Relaxed structures from a DFT study of SiH2(NHtBu)2 adsorbed on amorphous Al2O3 with 7.2 F per nm²

They can include metastable forms and reference structures, such as a clean host or a free molecule. Learned potentials proposed many of the starting structures, and made any amorphous part.

A slab (Al72C8F16H34N2O106Si), relaxed in r2SCAN+rVV10 with the first 104 atoms held:
239
Lattice="14.9465 0 0 -0.4733 14.8365 0 0 0 35" pbc="T T F"
H 10.179 3.767 5
H 2.469 11.185 5
H 1.038 0.044 5.199
H 8.275 7.462 5.199
H 3.041 3.541 5.731
H 10.277 10.959 5.731
O 0.355 0.411 5.761
O 10.582 3.503 5.829
O 7.592 7.829 5.761
O 2.872 10.921 5.829
H 12.92 3.476 6.071
H 5.21 10.895 6.071
O 3.419 3.941 6.52
O 10.655 11.36 6.52
H 5.532 0.909 6.611
H 12.769 8.327 6.611
O 12.959 4.206 6.703
H 6.51 6.627 6.696
O 5.249 11.624 6.703
H 13.746 14.045 6.696
O 0.907 3.279 6.923
O 9.609 5.759 6.856
O 8.144 10.697 6.923
O 1.899 13.177 6.856
O 2.869 1.349 7.008
O 5.553 1.782 7.013
O 10.105 8.767 7.008
O 12.79 9.2 7.013
O 9.796 0.95 7.106
Al 0.861 1.464 7.097
Al 9.611 2.621 7.104
O 7.967 3.343 7.13
Al 11.228 4.802 7.081
O 2.086 8.368 7.106
Al 8.097 8.883 7.097
Al 1.901 10.039 7.104
O 0.257 10.761 7.13
Al 3.518 12.22 7.081
O 6.423 5.827 7.281
O 13.659 13.245 7.281
Al 8.091 5.105 7.485
Al 0.382 12.523 7.485
Al 4.02 2.601 7.626
O 11.853 6.381 7.639
Al 11.257 10.019 7.626
O 4.143 13.8 7.639
O 14.057 1.818 7.656
O 6.348 9.236 7.656
Al 2.06 4.405 7.78
Al 10.14 7.227 7.85
Al 9.296 11.824 7.78
Al 2.43 14.646 7.85
Al 14.329 3.701 7.858
Al 6.62 11.12 7.858
O 3.364 5.818 8.201
O 10.601 13.236 8.201
Al 6.812 2.434 8.336
O 10.482 3.667 8.326
Al 14.049 9.853 8.336
O 2.772 11.086 8.326
Al 10.332 0.011 8.432
O 1.192 0.202 8.424
Al 2.622 7.429 8.432
O 8.428 7.62 8.424
O 5.396 3.583 8.509
O 0.506 5.039 8.528
Al 5.085 5.312 8.5
O 12.633 11.001 8.509
O 7.743 12.458 8.528
Al 12.322 12.73 8.5
O 2.82 3.28 8.972
O 10.057 10.698 8.972
Al 12.64 7.015 9.114
Al 4.93 14.433 9.114
O 6.635 0.832 9.174
Al 13.199 1.683 9.16
O 8.344 5.219 9.245
O 13.872 8.251 9.174
Al 5.489 9.102 9.16
O 0.634 12.637 9.245
O 11.574 0.961 9.329
O 3.864 8.38 9.329
O 13.266 3.426 9.36
O 5.556 10.844 9.36
O 3.74 0.205 9.503
O 10.977 7.623 9.503
O 8.234 2.634 9.619
O 0.524 10.053 9.619
Al 7.493 6.851 9.739
O 1.411 7.275 9.674
Al -0.216 14.27 9.739
O 8.648 14.694 9.674
Al 9.451 3.925 9.782
Al 1.741 11.344 9.782
O 5.783 6.028 9.955
O 13.02 13.446 9.955
O 13.334 5.786 10.122
O 5.624 13.205 10.122
Al 0.323 5.853 10.183
Al 7.559 13.271 10.183
O 14.385 0.993 10.252
O 6.675 8.411 10.252
Al 7.978 1.094 10.604
Al 0.268 8.512 10.604
Al 2.647 3.56 10.683
Al 12.521 4.331 10.685
Al 9.863 10.998 10.689
Al 4.813 11.751 10.685
O 10.741 4.412 10.885
O 3.026 11.845 10.866
Al 2.888 0.3 11.045
Al 11.025 0.951 11.046
Al 10.111 7.74 11.042
Al 3.328 8.346 11.044
O 1.096 4.439 11.198
O 8.533 6.925 11.225
O 8.328 11.884 11.23
O 0.819 14.364 11.234
O 9.525 1.733 11.536
O 2.757 1.996 11.479
O 1.832 9.125 11.522
O 9.969 9.431 11.473
O -0.031 7.117 11.648
O 12.349 2.016 11.664
O 3.972 4.261 11.666
Al 5.174 5.69 11.688
O 4.638 9.392 11.658
O 11.2 11.701 11.665
Al 12.42 13.109 11.693
O 7.209 14.544 11.664
Al 13.981 1.241 11.907
Al 6.269 8.654 11.906
O 3.696 6.882 11.984
O 10.95 14.332 11.982
O 11.176 6.811 12.101
O 3.48 14.237 12.112
O 6.649 4.764 12.326
O 12.593 9.357 12.307
O 13.9 12.187 12.342
O 5.383 1.926 12.353
O 12.686 4.546 12.504
O 4.989 11.922 12.454
O 6.187 7.071 12.586
O 13.442 14.502 12.601
Al 10.841 5.011 12.692
Al 7.781 6.253 12.747
Al 3.218 12.427 12.698
Al 0.093 13.665 12.762
Al 3.742 2.81 12.938
Al 0.671 3.888 12.928
F 9.08 4.999 12.906
O 6.699 9.966 12.948
Al 10.944 10.25 12.946
F 1.42 12.452 12.877
O 14.399 2.566 12.968
Al 13.616 10.606 13.05
Al 7.88 11.298 12.992
Al 6.385 3.205 13.075
Al 4.863 0.423 13.242
Al 12.086 7.882 13.21
Al 9.387 2.159 13.285
Al 1.708 9.58 13.258
Al 4.816 10.299 13.322
Al 12.493 2.835 13.373
Al 0.211 7.076 13.389
Al 7.423 14.393 13.406
O 10.746 3.237 13.477
O 0.044 9.735 13.521
O 3.047 10.652 13.478
O 7.774 2.461 13.679
O 2.056 3.131 13.65
Al 3.458 7.195 13.73
O 9.298 10.563 13.689
Al 10.659 14.601 13.722
O 9.483 0.39 13.833
O 0.049 5.303 13.77
O 1.802 7.813 13.865
O 7.26 12.685 13.892
O 8.672 7.194 14.033
O 13.482 7.177 14.024
O 3.668 1.351 14.123
F 4.99 3.641 14.078
Al 13.154 5.408 14.108
O 10.893 8.785 14.082
F 12.238 11.051 14.065
O 0.978 14.626 14.082
O 5.788 14.628 14.078
F 12.141 1.171 14.17
F 4.45 8.593 14.157
O 11.33 5.757 14.36
O 3.615 13.143 14.376
Al 1.961 1.505 14.543
F 11.045 13.313 14.649
F 3.831 5.897 14.654
Al 9.202 8.898 14.653
Al 5.457 12.906 14.663
F 5.336 11.118 14.847
F 13.033 3.784 14.857
Al 9.806 6.282 15.133
Al 2.054 13.57 15.145
F 1.124 12.244 15.532
F 8.025 9.415 15.715
H 6.902 1.794 15.841
F 9.063 4.975 15.818
F 1.135 1.897 15.916
H 7.822 14.322 15.926
F 9.955 7.659 16.137
H 4.409 2.616 16.444
H 6.501 4.041 16.38
H 3.874 11.14 16.416
F 2.497 14.544 16.433
N 5.452 13.416 16.606
H 4.606 14.004 16.597
N 6.816 1.412 16.776
H 6.53 10.871 16.859
Si 6.798 14.634 16.943
C 6.707 3.751 17.414
C 3.879 11.618 17.39
C 4.639 2.351 17.477
H 3.02 12.288 17.462
H 7.785 3.785 17.561
H 4.209 1.368 17.675
C 6.152 2.361 17.703
C 5.176 12.366 17.705
C 6.37 11.426 17.781
H 7.288 11.969 18.018
H 4.148 3.077 18.13
H 6.235 4.491 18.063
H 3.741 10.84 18.142
H 7.341 14.331 18.274
H 6.208 10.702 18.581
C 4.948 13.072 19.045
H 4.172 13.836 18.953
C 6.467 1.974 19.144
H 7.544 1.962 19.321
H 6.059 0.993 19.396
H 5.853 13.524 19.446
H 6.013 2.697 19.822
H 4.599 12.337 19.772

A slab (Al72C8F16H34N2O106Si), relaxed in r2SCAN+rVV10 with the first 104 atoms held:
239
Lattice="14.9465 0 0 -0.4733 14.8365 0 0 0 35" pbc="T T F"
H 10.179 3.767 5
H 2.469 11.185 5
H 1.038 0.044 5.199
H 8.275 7.462 5.199
H 3.041 3.541 5.731
H 10.277 10.959 5.731
O 0.355 0.411 5.761
O 10.582 3.503 5.829
O 7.592 7.829 5.761
O 2.872 10.921 5.829
H 12.92 3.476 6.071
H 5.21 10.895 6.071
O 3.419 3.941 6.52
O 10.655 11.36 6.52
H 5.532 0.909 6.611
H 12.769 8.327 6.611
O 12.959 4.206 6.703
H 6.51 6.627 6.696
O 5.249 11.624 6.703
H 13.746 14.045 6.696
O 0.907 3.279 6.923
O 9.609 5.759 6.856
O 8.144 10.697 6.923
O 1.899 13.177 6.856
O 2.869 1.349 7.008
O 5.553 1.782 7.013
O 10.105 8.767 7.008
O 12.79 9.2 7.013
O 9.796 0.95 7.106
Al 0.861 1.464 7.097
Al 9.611 2.621 7.104
O 7.967 3.343 7.13
Al 11.228 4.802 7.081
O 2.086 8.368 7.106
Al 8.097 8.883 7.097
Al 1.901 10.039 7.104
O 0.257 10.761 7.13
Al 3.518 12.22 7.081
O 6.423 5.827 7.281
O 13.659 13.245 7.281
Al 8.091 5.105 7.485
Al 0.382 12.523 7.485
Al 4.02 2.601 7.626
O 11.853 6.381 7.639
Al 11.257 10.019 7.626
O 4.143 13.8 7.639
O 14.057 1.818 7.656
O 6.348 9.236 7.656
Al 2.06 4.405 7.78
Al 10.14 7.227 7.85
Al 9.296 11.824 7.78
Al 2.43 14.646 7.85
Al 14.329 3.701 7.858
Al 6.62 11.12 7.858
O 3.364 5.818 8.201
O 10.601 13.236 8.201
Al 6.812 2.434 8.336
O 10.482 3.667 8.326
Al 14.049 9.853 8.336
O 2.772 11.086 8.326
Al 10.332 0.011 8.432
O 1.192 0.202 8.424
Al 2.622 7.429 8.432
O 8.428 7.62 8.424
O 5.396 3.583 8.509
O 0.506 5.039 8.528
Al 5.085 5.312 8.5
O 12.633 11.001 8.509
O 7.743 12.458 8.528
Al 12.322 12.73 8.5
O 2.82 3.28 8.972
O 10.057 10.698 8.972
Al 12.64 7.015 9.114
Al 4.93 14.433 9.114
O 6.635 0.832 9.174
Al 13.199 1.683 9.16
O 8.344 5.219 9.245
O 13.872 8.251 9.174
Al 5.489 9.102 9.16
O 0.634 12.637 9.245
O 11.574 0.961 9.329
O 3.864 8.38 9.329
O 13.266 3.426 9.36
O 5.556 10.844 9.36
O 3.74 0.205 9.503
O 10.977 7.623 9.503
O 8.234 2.634 9.619
O 0.524 10.053 9.619
Al 7.493 6.851 9.739
O 1.411 7.275 9.674
Al -0.216 14.27 9.739
O 8.648 14.694 9.674
Al 9.451 3.925 9.782
Al 1.741 11.344 9.782
O 5.783 6.028 9.955
O 13.02 13.446 9.955
O 13.334 5.786 10.122
O 5.624 13.205 10.122
Al 0.323 5.853 10.183
Al 7.559 13.271 10.183
O 14.385 0.993 10.252
O 6.675 8.411 10.252
Al 7.978 1.094 10.604
Al 0.268 8.512 10.604
Al 2.647 3.559 10.684
Al 12.521 4.331 10.685
Al 9.863 10.998 10.688
Al 4.812 11.751 10.685
O 10.741 4.412 10.885
O 3.026 11.846 10.866
Al 2.889 0.3 11.046
Al 11.025 0.951 11.046
Al 10.111 7.74 11.042
Al 3.328 8.346 11.044
O 1.097 4.439 11.198
O 8.533 6.925 11.225
O 8.328 11.884 11.23
O 0.819 14.363 11.234
O 9.525 1.733 11.536
O 2.758 1.995 11.48
O 1.832 9.125 11.522
O 9.969 9.431 11.472
O -0.03 7.117 11.648
O 12.349 2.016 11.664
O 3.972 4.26 11.667
Al 5.174 5.69 11.688
O 4.638 9.392 11.658
O 11.201 11.701 11.665
Al 12.42 13.109 11.693
O 7.209 14.544 11.664
Al 13.981 1.241 11.907
Al 6.269 8.654 11.906
O 3.696 6.882 11.984
O 10.95 14.332 11.982
O 11.176 6.811 12.101
O 3.48 14.237 12.113
O 6.649 4.764 12.328
O 12.593 9.356 12.307
O 13.9 12.187 12.342
O 5.383 1.926 12.355
O 12.687 4.546 12.504
O 4.989 11.922 12.454
O 6.187 7.071 12.586
O 13.442 14.502 12.6
Al 10.841 5.011 12.692
Al 7.781 6.253 12.747
Al 3.219 12.428 12.699
Al 0.093 13.665 12.762
Al 3.742 2.81 12.94
Al 0.671 3.887 12.928
F 9.08 4.999 12.906
O 6.698 9.966 12.948
Al 10.944 10.249 12.946
F 1.42 12.452 12.878
O 14.398 2.566 12.968
Al 13.616 10.606 13.05
Al 7.88 11.297 12.991
Al 6.385 3.205 13.077
Al 4.863 0.423 13.244
Al 12.086 7.882 13.21
Al 9.388 2.16 13.285
Al 1.708 9.58 13.258
Al 4.816 10.299 13.322
Al 12.494 2.835 13.373
Al 0.211 7.075 13.389
Al 7.424 14.392 13.405
O 10.746 3.237 13.477
O 0.044 9.736 13.522
O 3.047 10.653 13.479
O 7.774 2.461 13.681
O 2.056 3.131 13.65
Al 3.458 7.195 13.73
O 9.299 10.563 13.688
Al 10.66 14.601 13.722
O 9.484 0.39 13.832
O 0.05 5.303 13.77
O 1.802 7.814 13.865
O 7.26 12.684 13.89
O 8.672 7.193 14.033
O 13.482 7.177 14.024
O 3.668 1.351 14.124
F 4.989 3.64 14.08
Al 13.154 5.408 14.108
O 10.893 8.784 14.082
F 12.238 11.051 14.065
O 0.978 14.626 14.082
O 5.79 14.628 14.079
F 12.142 1.171 14.17
F 4.45 8.593 14.157
O 11.33 5.758 14.36
O 3.617 13.144 14.377
Al 1.96 1.505 14.544
F 11.044 13.313 14.649
F 3.832 5.897 14.654
Al 9.203 8.898 14.653
Al 5.459 12.906 14.663
F 5.334 11.118 14.847
F 13.033 3.784 14.857
Al 9.807 6.282 15.133
Al 2.056 13.572 15.146
F 1.128 12.246 15.536
F 8.026 9.415 15.715
H 6.932 1.789 15.848
F 9.064 4.975 15.818
F 1.129 1.899 15.914
H 7.84 14.305 15.912
F 9.955 7.659 16.137
H 6.419 4.014 16.362
H 3.867 11.157 16.422
F 2.496 14.555 16.428
H 4.394 2.497 16.511
N 5.466 13.415 16.606
H 4.625 14.011 16.599
N 6.857 1.404 16.783
H 6.52 10.858 16.856
Si 6.825 14.62 16.938
C 6.676 3.745 17.39
C 3.879 11.635 17.396
C 4.668 2.268 17.543
H 7.757 3.822 17.496
H 3.028 12.314 17.471
C 6.186 2.34 17.718
C 5.184 12.369 17.707
H 4.282 1.275 17.778
C 6.369 11.416 17.778
H 6.201 4.475 18.048
H 7.294 11.949 18.011
H 3.735 10.857 18.148
H 4.17 2.989 18.194
H 7.376 14.306 18.263
H 6.202 10.694 18.579
C 4.972 13.077 19.048
H 4.205 13.852 18.96
C 6.565 1.988 19.152
H 7.647 2.018 19.289
H 6.204 0.996 19.433
H 5.884 13.518 19.444
H 6.109 2.705 19.836
H 4.618 12.347 19.776

A slab (Al72C8F16H34N2O106Si), relaxed in r2SCAN+rVV10 with the first 104 atoms held:
239
Lattice="14.9465 0 0 -0.4733 14.8365 0 0 0 35" pbc="T T F"
H 10.179 3.767 5
H 2.469 11.185 5
H 1.038 0.044 5.199
H 8.275 7.462 5.199
H 3.041 3.541 5.731
H 10.277 10.959 5.731
O 0.355 0.411 5.761
O 10.582 3.503 5.829
O 7.592 7.829 5.761
O 2.872 10.921 5.829
H 12.92 3.476 6.071
H 5.21 10.895 6.071
O 3.419 3.941 6.52
O 10.655 11.36 6.52
H 5.532 0.909 6.611
H 12.769 8.327 6.611
O 12.959 4.206 6.703
H 6.51 6.627 6.696
O 5.249 11.624 6.703
H 13.746 14.045 6.696
O 0.907 3.279 6.923
O 9.609 5.759 6.856
O 8.144 10.697 6.923
O 1.899 13.177 6.856
O 2.869 1.349 7.008
O 5.553 1.782 7.013
O 10.105 8.767 7.008
O 12.79 9.2 7.013
O 9.796 0.95 7.106
Al 0.861 1.464 7.097
Al 9.611 2.621 7.104
O 7.967 3.343 7.13
Al 11.228 4.802 7.081
O 2.086 8.368 7.106
Al 8.097 8.883 7.097
Al 1.901 10.039 7.104
O 0.257 10.761 7.13
Al 3.518 12.22 7.081
O 6.423 5.827 7.281
O 13.659 13.245 7.281
Al 8.091 5.105 7.485
Al 0.382 12.523 7.485
Al 4.02 2.601 7.626
O 11.853 6.381 7.639
Al 11.257 10.019 7.626
O 4.143 13.8 7.639
O 14.057 1.818 7.656
O 6.348 9.236 7.656
Al 2.06 4.405 7.78
Al 10.14 7.227 7.85
Al 9.296 11.824 7.78
Al 2.43 14.646 7.85
Al 14.329 3.701 7.858
Al 6.62 11.12 7.858
O 3.364 5.818 8.201
O 10.601 13.236 8.201
Al 6.812 2.434 8.336
O 10.482 3.667 8.326
Al 14.049 9.853 8.336
O 2.772 11.086 8.326
Al 10.332 0.011 8.432
O 1.192 0.202 8.424
Al 2.622 7.429 8.432
O 8.428 7.62 8.424
O 5.396 3.583 8.509
O 0.506 5.039 8.528
Al 5.085 5.312 8.5
O 12.633 11.001 8.509
O 7.743 12.458 8.528
Al 12.322 12.73 8.5
O 2.82 3.28 8.972
O 10.057 10.698 8.972
Al 12.64 7.015 9.114
Al 4.93 14.433 9.114
O 6.635 0.832 9.174
Al 13.199 1.683 9.16
O 8.344 5.219 9.245
O 13.872 8.251 9.174
Al 5.489 9.102 9.16
O 0.634 12.637 9.245
O 11.574 0.961 9.329
O 3.864 8.38 9.329
O 13.266 3.426 9.36
O 5.556 10.844 9.36
O 3.74 0.205 9.503
O 10.977 7.623 9.503
O 8.234 2.634 9.619
O 0.524 10.053 9.619
Al 7.493 6.851 9.739
O 1.411 7.275 9.674
Al -0.216 14.27 9.739
O 8.648 14.694 9.674
Al 9.451 3.925 9.782
Al 1.741 11.344 9.782
O 5.783 6.028 9.955
O 13.02 13.446 9.955
O 13.334 5.786 10.122
O 5.624 13.205 10.122
Al 0.323 5.853 10.183
Al 7.559 13.271 10.183
O 14.385 0.993 10.252
O 6.675 8.411 10.252
Al 7.978 1.094 10.604
Al 0.268 8.512 10.604
Al 2.64 3.561 10.681
Al 12.521 4.331 10.685
Al 9.862 10.997 10.689
Al 4.81 11.753 10.686
O 10.741 4.415 10.885
O 3.023 11.845 10.871
Al 2.883 0.302 11.043
Al 11.04 0.941 11.044
Al 10.111 7.738 11.042
Al 3.327 8.346 11.044
O 1.091 4.442 11.198
O 8.534 6.924 11.225
O 8.328 11.886 11.233
O 0.817 14.36 11.235
O 9.546 1.725 11.514
O 2.74 1.997 11.478
O 1.831 9.124 11.523
O 9.97 9.429 11.474
O -0.033 7.12 11.65
O 12.355 2.012 11.665
O 3.965 4.265 11.656
Al 5.171 5.691 11.686
O 4.638 9.394 11.657
O 11.202 11.698 11.666
Al 12.424 13.106 11.693
O 7.209 14.545 11.664
Al 13.988 1.241 11.908
Al 6.273 8.659 11.907
O 3.694 6.883 11.987
O 10.958 14.325 11.985
O 11.174 6.811 12.106
O 3.464 14.235 12.117
O 5.357 1.925 12.339
O 6.645 4.766 12.322
O 12.594 9.357 12.308
O 13.902 12.187 12.344
O 12.685 4.546 12.505
O 4.987 11.927 12.457
O 6.186 7.075 12.586
O 13.446 14.503 12.604
Al 10.838 5.008 12.692
Al 7.777 6.25 12.744
Al 3.215 12.431 12.709
Al 0.096 13.67 12.768
Al 3.734 2.815 12.934
Al 0.668 3.891 12.929
F 9.077 4.995 12.908
O 6.697 9.975 12.948
Al 10.942 10.251 12.948
F 1.417 12.454 12.9
O 14.4 2.567 12.969
Al 7.881 11.31 12.997
Al 6.374 3.197 13.052
Al 13.615 10.608 13.052
Al 4.85 0.427 13.238
Al 12.085 7.885 13.209
Al 9.402 2.148 13.254
Al 1.705 9.579 13.258
Al 4.81 10.299 13.316
Al 12.496 2.832 13.372
Al 0.205 7.073 13.391
Al 7.412 14.424 13.41
O 10.748 3.233 13.473
O 0.043 9.742 13.531
O 3.042 10.653 13.478
O 7.772 2.413 13.572
O 2.055 3.142 13.652
Al 3.453 7.196 13.732
O 9.295 10.562 13.69
Al 10.666 14.597 13.724
O 9.494 0.389 13.831
O 0.044 5.303 13.773
O 1.796 7.813 13.866
O 7.273 12.704 13.906
O 8.669 7.186 14.034
O 13.475 7.174 14.027
O 3.664 1.361 14.125
F 4.982 3.656 14.051
Al 13.146 5.405 14.111
O 10.894 8.786 14.085
F 12.237 11.053 14.066
O 0.981 14.637 14.086
O 5.767 14.621 14.067
F 12.146 1.169 14.171
F 4.446 8.595 14.156
O 11.317 5.742 14.367
O 3.622 13.145 14.392
Al 1.958 1.518 14.55
Al 9.205 8.888 14.648
F 3.823 5.906 14.67
Al 5.472 12.903 14.654
F 11.049 13.315 14.661
F 5.317 11.117 14.838
F 13.031 3.78 14.859
Al 9.788 6.257 15.137
Al 2.073 13.607 15.16
F 1.148 12.293 15.593
F 8.042 9.4 15.726
F 9.013 4.962 15.82
H 7.99 0.076 15.866
F 1.105 1.919 15.906
H 5.721 1.633 16.037
F 9.96 7.63 16.14
H 7.242 2.551 16.157
H 3.704 11.289 16.404
F 2.526 14.638 16.406
H 5.689 3.328 16.491
C 6.256 2.404 16.601
N 5.578 13.309 16.63
H 6.262 10.556 16.725
H 4.775 13.953 16.667
Si 6.995 14.374 17.131
C 3.81 11.707 17.401
H 3.07 12.498 17.538
C 6.241 11.098 17.663
C 5.217 12.224 17.689
H 7.978 13.478 17.759
H 7.249 11.458 17.865
H 4.383 1.129 18.109
C 6.36 2.043 18.074
H 3.575 10.919 18.117
N 7.12 0.782 18.22
H 8.109 3.282 18.388
H 5.986 10.389 18.453
H 4.407 2.816 18.62
C 4.957 1.874 18.664
C 7.117 3.141 18.82
H 6.577 4.087 18.757
C 5.194 12.856 19.084
H 4.551 13.736 19.12
H 7.279 0.563 19.194
H 6.193 13.128 19.431
H 5.012 1.565 19.711
H 4.803 12.119 19.787
H 7.228 2.884 19.877

A slab (Al72C8F16H34N2O106Si), relaxed in r2SCAN+rVV10 with the first 104 atoms held:
239
Lattice="14.9465 0 0 -0.4733 14.8365 0 0 0 35" pbc="T T F"
H 10.179 3.767 5
H 2.469 11.185 5
H 1.038 0.044 5.199
H 8.275 7.462 5.199
H 3.041 3.541 5.731
H 10.277 10.959 5.731
O 0.355 0.411 5.761
O 10.582 3.503 5.829
O 7.592 7.829 5.761
O 2.872 10.921 5.829
H 12.92 3.476 6.071
H 5.21 10.895 6.071
O 3.419 3.941 6.52
O 10.655 11.36 6.52
H 5.532 0.909 6.611
H 12.769 8.327 6.611
O 12.959 4.206 6.703
H 6.51 6.627 6.696
O 5.249 11.624 6.703
H 13.746 14.045 6.696
O 0.907 3.279 6.923
O 9.609 5.759 6.856
O 8.144 10.697 6.923
O 1.899 13.177 6.856
O 2.869 1.349 7.008
O 5.553 1.782 7.013
O 10.105 8.767 7.008
O 12.79 9.2 7.013
O 9.796 0.95 7.106
Al 0.861 1.464 7.097
Al 9.611 2.621 7.104
O 7.967 3.343 7.13
Al 11.228 4.802 7.081
O 2.086 8.368 7.106
Al 8.097 8.883 7.097
Al 1.901 10.039 7.104
O 0.257 10.761 7.13
Al 3.518 12.22 7.081
O 6.423 5.827 7.281
O 13.659 13.245 7.281
Al 8.091 5.105 7.485
Al 0.382 12.523 7.485
Al 4.02 2.601 7.626
O 11.853 6.381 7.639
Al 11.257 10.019 7.626
O 4.143 13.8 7.639
O 14.057 1.818 7.656
O 6.348 9.236 7.656
Al 2.06 4.405 7.78
Al 10.14 7.227 7.85
Al 9.296 11.824 7.78
Al 2.43 14.646 7.85
Al 14.329 3.701 7.858
Al 6.62 11.12 7.858
O 3.364 5.818 8.201
O 10.601 13.236 8.201
Al 6.812 2.434 8.336
O 10.482 3.667 8.326
Al 14.049 9.853 8.336
O 2.772 11.086 8.326
Al 10.332 0.011 8.432
O 1.192 0.202 8.424
Al 2.622 7.429 8.432
O 8.428 7.62 8.424
O 5.396 3.583 8.509
O 0.506 5.039 8.528
Al 5.085 5.312 8.5
O 12.633 11.001 8.509
O 7.743 12.458 8.528
Al 12.322 12.73 8.5
O 2.82 3.28 8.972
O 10.057 10.698 8.972
Al 12.64 7.015 9.114
Al 4.93 14.433 9.114
O 6.635 0.832 9.174
Al 13.199 1.683 9.16
O 8.344 5.219 9.245
O 13.872 8.251 9.174
Al 5.489 9.102 9.16
O 0.634 12.637 9.245
O 11.574 0.961 9.329
O 3.864 8.38 9.329
O 13.266 3.426 9.36
O 5.556 10.844 9.36
O 3.74 0.205 9.503
O 10.977 7.623 9.503
O 8.234 2.634 9.619
O 0.524 10.053 9.619
Al 7.493 6.851 9.739
O 1.411 7.275 9.674
Al -0.216 14.27 9.739
O 8.648 14.694 9.674
Al 9.451 3.925 9.782
Al 1.741 11.344 9.782
O 5.783 6.028 9.955
O 13.02 13.446 9.955
O 13.334 5.786 10.122
O 5.624 13.205 10.122
Al 0.323 5.853 10.183
Al 7.559 13.271 10.183
O 14.385 0.993 10.252
O 6.675 8.411 10.252
Al 7.978 1.094 10.604
Al 0.268 8.512 10.604
Al 2.635 3.568 10.683
Al 12.523 4.329 10.69
Al 9.875 10.99 10.684
Al 4.819 11.751 10.707
O 10.74 4.413 10.886
O 3.032 11.829 10.887
Al 2.876 0.309 11.046
Al 11.03 0.948 11.039
Al 10.11 7.734 11.043
Al 3.322 8.359 11.041
O 1.092 4.445 11.21
O 8.53 6.926 11.227
O 8.335 11.866 11.21
O 0.818 14.345 11.226
O 9.535 1.721 11.529
O 2.732 2.003 11.471
O 1.824 9.128 11.527
O 9.966 9.427 11.479
O 4.636 9.426 11.65
O 7.218 14.532 11.645
O 12.345 2.014 11.662
O 3.962 4.274 11.659
Al 5.169 5.689 11.686
O -0.034 7.121 11.65
O 11.199 11.693 11.67
Al 12.412 13.11 11.688
Al 13.982 1.246 11.906
Al 6.27 8.66 11.902
O 3.695 6.899 11.979
O 10.937 14.324 11.968
O 11.172 6.81 12.106
O 3.46 14.225 12.111
O 5.369 1.935 12.302
O 6.645 4.772 12.327
O 12.594 9.35 12.315
O 13.883 12.186 12.338
O 12.676 4.551 12.509
O 4.978 11.97 12.526
O 6.182 7.082 12.586
O 13.424 14.501 12.587
Al 10.838 5.007 12.695
Al 7.772 6.252 12.748
Al 3.159 12.432 12.715
Al 0.075 13.668 12.751
Al 3.715 2.815 12.944
F 9.076 5 12.914
O 6.691 9.984 12.932
F 1.378 12.416 12.908
O 14.382 2.577 12.952
Al 0.686 3.86 12.964
Al 10.945 10.239 12.951
Al 7.912 11.281 12.955
Al 6.371 3.198 13.051
Al 13.608 10.609 13.054
Al 4.864 0.451 13.202
Al 12.086 7.873 13.217
Al 9.395 2.154 13.272
Al 1.69 9.572 13.265
Al 4.788 10.267 13.336
Al 12.498 2.832 13.374
Al 0.205 7.041 13.389
Al 7.432 14.43 13.384
O 10.746 3.233 13.479
O 3.031 10.648 13.474
O 7.762 2.404 13.578
O 0.043 9.777 13.561
O 2.077 3.133 13.689
Al 3.436 7.179 13.723
O 9.301 10.552 13.706
Al 10.658 14.599 13.705
O 0.042 5.286 13.781
O 7.304 12.69 13.817
O 9.486 0.387 13.852
O 1.785 7.805 13.862
O 8.662 7.193 14.036
O 13.48 7.166 14.028
O 0.961 14.603 14.037
O 5.777 14.592 14
O 3.669 1.355 14.078
F 4.989 3.635 14.059
Al 13.147 5.396 14.119
F 4.435 8.582 14.145
O 10.894 8.778 14.09
F 12.233 11.041 14.076
F 12.137 1.156 14.167
Al 5.455 12.828 14.344
O 11.317 5.755 14.37
O 3.6 13.153 14.404
F 11.014 13.261 14.579
Al 1.986 1.457 14.673
F 3.824 5.892 14.651
Al 9.207 8.882 14.668
F 5.303 11.091 14.835
F 13.019 3.776 14.863
Al 9.786 6.266 15.138
Al 2.069 13.673 15.151
F 0.781 1.996 15.688
F 8.008 9.407 15.718
F 9.019 4.978 15.829
F 1.274 12.393 15.833
H 8.451 12.787 15.99
F 2.703 0.237 16.134
F 9.929 7.663 16.133
H 5.838 13.107 16.076
H 10.474 11.58 16.49
H 4.908 8.779 16.723
H 3.638 10.962 16.669
H 10.602 14.102 16.711
N 8.177 12.916 16.956
H 6.778 10.267 17.092
Si 6.569 12.545 17.345
C 10.125 11.53 17.525
H 9.499 10.643 17.642
N 6.222 10.924 17.63
C 10.215 14.032 17.728
C 4.963 8.86 17.811
C 3.747 11.042 17.752
C 9.334 12.792 17.877
H 10.117 0.097 17.953
H 3.767 12.102 18.021
H 5.859 8.331 18.144
H 4.092 8.363 18.241
C 5.012 10.324 18.235
H 2.857 10.611 18.214
H 11.001 11.43 18.17
H 5.948 13.405 18.371
H 11.071 13.981 18.404
C 8.828 12.71 19.315
H 8.2 11.828 19.468
H 8.258 13.603 19.583
C 5.112 10.425 19.759
H 9.675 12.64 19.998
H 6.005 9.907 20.113
H 5.176 11.469 20.072
H 4.238 9.979 20.238
